Relaxed surfaces of W7S30 (P1)

Miller indices refer to the conventional cell with roughly a = 8.3 Å, b = 8.3 Å, c = 13.7 Å, alpha = 83.8°, beta = 91.2°, gamma = 120.0°. A slab's termination, or an adsorbate's site, needn't be the most stable one. Unless it was free, the lattice is the bulk crystal's, which may come from another functional.

A (001) slab (30 S and 7 W atoms), relaxed in r2SCAN+rVV10 with the first 25 atoms held:
37
Lattice="8.2578 0 0 4.0688 7.1859 0 0 0 32.0159" pbc="T T F"
S 6.886 4.076 11.611
S 6.792 2.045 11.704
S 3.226 1.523 14.436
S 8.536 2.551 14.44
S 5.556 3.587 14.449
S 2.615 4.607 14.444
S 7.92 5.643 14.45
S 6.184 0.478 14.452
S 4.963 6.657 14.457
W 7.954 0.84 16.004
W 4.999 1.861 15.997
W 2.043 2.896 16.005
W 7.338 3.92 15.996
W 4.38 4.947 16.016
W 9.688 5.967 16.017
W 6.728 7.004 16.016
S 6.187 0.501 17.576
S 3.236 1.539 17.562
S 8.523 2.554 17.556
S 5.571 3.566 17.562
S 2.615 4.6 17.582
S 7.918 5.623 17.563
S 4.95 6.665 17.575
S 6.688 7.123 20.319
S 6.598 5.091 20.401
S 6.25 3.468 7.278
S 4.54 2.524 7.914
S 6.594 5.11 8.462
S 5.057 0.911 9.074
S 7.941 4.608 9.926
S 4.931 1.444 11.052
S 4.526 0.522 20.844
S 5.682 4.532 22.158
S 4.569 0.99 22.841
S 7.145 3.97 23.483
S 9.26 6.53 23.9
S 7.616 5.572 24.676

A (001) slab (30 S and 7 W atoms), relaxed in r2SCAN+rVV10 with the first 14 atoms held:
37
Lattice="8.2578 0 0 4.0688 7.1859 0 0 0 25.3649" pbc="T T F"
S 8.2 4.575 10.55
S 3.706 4.471 10.648
S 5.026 1.428 11.301
S 5.605 7.088 11.398
S 3.77 6.212 11.697
S 6.886 4.076 12.024
S 6.792 2.045 12.117
S 3.226 1.523 14.848
S 6.184 0.478 14.864
S 8.536 2.551 14.852
S 5.556 3.587 14.862
S 2.615 4.607 14.856
S 7.92 5.643 14.862
S 4.963 6.657 14.87
S 0.055 0.078 7.169
S 3.957 5.228 7.348
S 7.091 3.111 7.746
S 5.254 2.21 8.042
S 1.783 0.707 8.105
S 7.145 4.864 8.808
S 10.924 4.777 8.886
S 5.451 0.709 9.42
S 1.313 1.387 9.983
W 7.955 0.84 16.434
W 4.998 1.862 16.43
W 2.043 2.893 16.434
W 7.34 3.922 16.426
W 4.38 4.949 16.443
W 9.684 5.967 16.447
W 6.728 7.002 16.441
S 6.187 0.501 18.014
S 3.233 1.528 18.012
S 8.527 2.554 18.006
S 5.574 3.575 18.008
S 2.614 4.599 18.02
S 7.91 5.626 18.016
S 4.955 6.663 18.017

A (001) slab (60 S and 14 W atoms), relaxed in r2SCAN+rVV10 with the first 40 atoms held:
74
Lattice="8.2578 0 0 4.0688 7.1859 0 0 0 38.726" pbc="T T F"
S 3.77 6.212 11.697
S 6.886 4.076 12.024
S 6.792 2.045 12.117
S 3.226 1.523 14.848
S 6.184 0.478 14.864
S 8.536 2.551 14.852
S 5.556 3.587 14.862
S 2.615 4.607 14.856
S 7.92 5.643 14.862
S 4.963 6.657 14.87
W 7.954 0.84 16.417
W 4.999 1.861 16.41
W 2.043 2.896 16.417
W 7.338 3.92 16.408
W 4.38 4.947 16.428
W 9.688 5.967 16.429
W 6.728 7.004 16.429
S 6.187 0.501 17.989
S 3.236 1.539 17.975
S 8.523 2.554 17.969
S 5.571 3.566 17.975
S 2.615 4.6 17.995
S 7.918 5.623 17.975
S 4.95 6.665 17.987
S 6.688 7.123 20.731
S 6.598 5.091 20.814
S 9.74 2.946 21.144
S 7.904 2.069 21.433
S 4.394 0.546 21.529
S 9.801 4.687 22.193
S 5.297 4.581 22.296
S 8.103 0.556 22.783
S 3.99 1.22 23.412
S 2.6 4.378 23.911
S 6.363 4.274 24.009
S 7.683 1.232 24.662
S 8.262 6.892 24.759
S 6.428 6.015 25.058
S 9.543 3.88 25.385
S 1.191 1.848 25.478
S 8.247 0.112 7.053
S 3.892 5.266 7.266
S 6.995 3.169 7.723
S 1.696 0.758 8.011
S 5.173 2.252 8.056
S 10.872 4.841 8.826
S 7.074 4.909 8.804
S 5.416 0.734 9.412
S 1.192 1.44 9.883
S 3.693 4.51 10.547
S 8.174 4.598 10.51
S 5.008 1.406 11.31
S 5.565 7.171 11.301
S 0.565 0.317 28.432
S 5.869 1.356 28.419
S 2.915 2.382 28.423
S 8.202 3.414 28.428
S 5.251 4.437 28.424
S 10.557 5.468 28.426
S 7.598 6.49 28.428
W 2.337 0.67 30.001
W 7.638 1.695 30
W 4.682 2.723 30.002
W 9.98 3.752 29.996
W 7.02 4.779 30.005
W 4.064 5.799 30.01
W 9.366 6.831 30.004
S 0.569 0.33 31.581
S 5.87 1.357 31.579
S 2.909 2.384 31.575
S 8.212 3.409 31.576
S 5.254 4.432 31.583
S 10.549 5.46 31.581
S 7.595 6.491 31.58
